Relaxed structures: Fm-3m HoTe(100) on P63/mmc Ru(0001)

5 cells of HoTe(100) on 15 of Ru(0001), with [031] along [7-5-20]; the film is strained by +3.0% and −0.9% in the plane and +0.0% along its normal. The learned potential PET-MAD placed the film on the substrate, for up to three pairs of terminations. DFT then relaxed up to 6 Å on each side of the interface, with the rest of the substrate held and the rest of the film rigid, and the same atoms of each slab alone.

The interface (20 Ho, 90 Ru and 20 Te atoms), relaxed in r2SCAN+rVV10:
130
Lattice="-2.6992 9.3502 0 -9.4471 -2.3375 0 0 0 35.84" pbc="T T F"
Ru -9.446 -0.78 6.57
Ru -6.747 -0.78 6.57
Ru -4.048 -0.78 6.57
Ru -8.097 1.557 6.57
Ru -5.397 1.557 6.57
Ru -2.698 1.557 6.57
Ru -9.446 3.895 6.57
Ru -6.747 3.895 6.57
Ru -4.048 3.895 6.57
Ru -1.349 3.895 6.57
Ru -10.796 6.232 6.57
Ru -8.097 6.232 6.57
Ru -5.397 6.232 6.57
Ru -2.698 6.232 6.57
Ru -4.048 8.57 6.57
Ru -8.097 -1.558 8.622
Ru -9.447 0.78 8.622
Ru -6.748 0.78 8.622
Ru -4.049 0.779 8.622
Ru -1.349 0.78 8.622
Ru -10.796 3.117 8.622
Ru -8.097 3.117 8.622
Ru -5.398 3.117 8.622
Ru -2.699 3.117 8.622
Ru -9.447 5.455 8.622
Ru -6.748 5.455 8.622
Ru -4.049 5.455 8.622
Ru -8.097 7.792 8.622
Ru -5.398 7.792 8.622
Ru -2.699 7.792 8.622
Ru -9.448 -0.78 10.774
Ru -6.749 -0.78 10.774
Ru -4.049 -0.78 10.774
Ru -8.098 1.557 10.774
Ru -5.399 1.557 10.774
Ru -2.7 1.557 10.774
Ru -9.448 3.895 10.774
Ru -6.749 3.895 10.774
Ru -4.049 3.895 10.774
Ru -1.35 3.895 10.774
Ru -10.797 6.232 10.774
Ru -8.098 6.232 10.774
Ru -5.399 6.232 10.774
Ru -2.7 6.232 10.774
Ru -4.049 8.57 10.774
Ru -8.091 -1.561 12.928
Ru -9.446 0.774 12.924
Ru -6.736 0.771 12.935
Ru -4.045 0.774 12.927
Ru -1.343 0.775 12.937
Ru -10.789 3.101 12.918
Ru -8.087 3.113 12.914
Ru -5.396 3.104 12.924
Ru -2.687 3.112 12.927
Ru -6.741 5.444 12.918
Ru -9.447 5.461 12.916
Ru -4.046 5.452 12.918
Ru -8.093 7.8 12.926
Ru -5.394 7.798 12.919
Ru -2.695 7.799 12.919
Ru -6.749 -0.788 15.049
Ru -8.099 1.558 15.024
Ru -9.448 3.893 14.993
Ru -4.054 3.884 15.005
Ru -8.096 6.233 15.005
Ru -5.411 6.245 15.027
Ru -2.686 6.245 15.024
Ru -4.057 8.557 15.028
Ru -9.448 -0.774 15.071
Ru -4.047 -0.782 15.078
Ru -5.407 1.559 15.075
Ru -2.699 1.567 15.051
Ru -6.741 3.883 15.06
Ru -1.354 3.881 15.074
Ru -10.804 6.233 15.073
Ru -4.043 5.454 17.003
Ru -9.465 0.776 17.124
Ru -4.05 0.761 17.116
Ru -1.357 0.785 17.122
Ru -10.794 3.131 17.125
Ru -8.105 3.114 17.06
Ru -9.422 5.447 17.064
Ru -6.736 5.443 17.126
Ru -8.106 7.766 17.118
Ru -8.098 -1.58 17.156
Ru -6.739 0.779 17.167
Ru -5.421 3.115 17.164
Ru -2.673 3.111 17.154
Ru -5.404 7.765 17.162
Ru -2.685 7.76 17.158
Te -4.166 2.36 19.532
Te -3.992 8.469 19.504
Ho -4.365 -0.677 19.621
Te -7.444 -0.432 19.571
Ho -7.266 2.578 19.623
Ho -4.125 5.407 19.617
Ho -10.368 5.886 19.602
Ho -1.08 2.141 19.655
Te -10.405 2.832 19.733
Te -7.254 5.625 19.722
Ho -7.462 -0.436 22.529
Ho -4.229 2.37 22.502
Ho -3.935 8.443 22.484
Ho -10.438 2.836 22.623
Ho -7.175 5.632 22.619
Te -4.349 -0.664 22.808
Te -1.123 2.12 22.821
Te -7.325 2.592 22.821
Te -4.082 5.408 22.838
Te -10.289 5.881 22.816
Te -7.459 -0.439 25.609
Te -4.22 2.366 25.609
Te -10.429 2.833 25.609
Te -7.19 5.638 25.609
Te -3.951 8.443 25.609
Ho -4.354 -0.675 26.069
Ho -1.115 2.13 26.069
Ho -7.323 2.598 26.069
Ho -4.084 5.403 26.069
Ho -10.292 5.87 26.069
Ho -7.466 -0.43 28.545
Ho -4.227 2.375 28.545
Ho -10.435 2.842 28.545
Ho -7.196 5.647 28.545
Ho -3.957 8.452 28.545
Te -4.361 -0.664 29.178
Te -1.122 2.141 29.178
Te -7.33 2.608 29.178
Te -4.091 5.413 29.178
Te -10.299 5.881 29.178

The strained slab of Fm-3m HoTe(100) alone (20 Ho and 20 Te atoms), relaxed in r2SCAN+rVV10:
40
Lattice="-2.6992 9.3502 0 -9.4471 -2.3375 0 0 0 23.04" pbc="T T F"
Te -7.46 -0.45 6.574
Te -4.222 2.355 6.576
Te -10.43 2.823 6.574
Te -7.19 5.627 6.576
Te -3.952 8.433 6.576
Ho -4.358 -0.684 7.265
Ho -1.117 2.122 7.266
Ho -7.328 2.587 7.265
Ho -4.086 5.394 7.265
Ho -10.295 5.862 7.265
Ho -7.461 -0.452 9.644
Ho -4.219 2.352 9.646
Ho -10.426 2.82 9.644
Ho -7.191 5.626 9.645
Ho -3.95 8.432 9.646
Te -4.355 -0.686 10.232
Te -1.116 2.12 10.232
Te -7.323 2.587 10.232
Te -4.085 5.392 10.231
Te -10.293 5.859 10.232
Te -7.465 -0.449 12.917
Te -4.226 2.356 12.917
Te -10.434 2.823 12.917
Te -7.195 5.628 12.917
Te -3.956 8.433 12.917
Ho -4.359 -0.685 13.377
Ho -1.12 2.12 13.377
Ho -7.328 2.588 13.377
Ho -4.089 5.393 13.377
Ho -10.297 5.86 13.377
Ho -7.471 -0.441 15.853
Ho -4.232 2.365 15.853
Ho -10.44 2.832 15.853
Ho -7.201 5.637 15.853
Ho -3.962 8.442 15.853
Te -4.367 -0.674 16.487
Te -1.128 2.131 16.487
Te -7.336 2.598 16.487
Te -4.097 5.403 16.487
Te -10.305 5.871 16.487
